Relaxed structures from a DFT study of the gas-phase protolysis Ir(CH2CHCH2)(CO)3 + HI → IrI(CO)3 + CH3CHCH2

They can include metastable forms and fragments. Learned potentials proposed many of the starting structures.

A free molecule (3 C, 1 I, 1 Ir and 3 O atoms, singlet), relaxed in ωB97X-D3(BJ):
8
pbc="F F F"
Ir -0.129 0.093 -0.123
C -0.374 -1.472 -1.254
O -0.536 -2.365 -1.93
C -0.036 1.767 0.867
O -0.001 2.751 1.423
C 1.077 -0.779 1.017
O 1.812 -1.309 1.712
I -1.812 1.313 -1.712

The products' complex (6 C, 6 H, 1 I, 1 Ir and 3 O atoms, singlet), relaxed in ωB97X-D3(BJ):
17
pbc="F F F"
Ir 0.113 0.987 0.339
C -1.032 -1.788 -0.721
H -0.857 -2.693 -1.327
H -1.202 -2.115 0.317
C 0.152 -0.852 -0.828
H 0.416 -0.623 -1.867
C 1.231 -0.844 0.12
H 2.257 -0.674 -0.221
H 1.168 -1.497 0.998
C -1.07 0.182 1.646
O -1.786 -0.262 2.404
C 0.767 2.271 1.644
O 1.181 3.005 2.411
C 1.088 1.824 -1.11
O 1.631 2.306 -1.981
I -2.108 2.08 -0.737
H -1.951 -1.306 -1.088
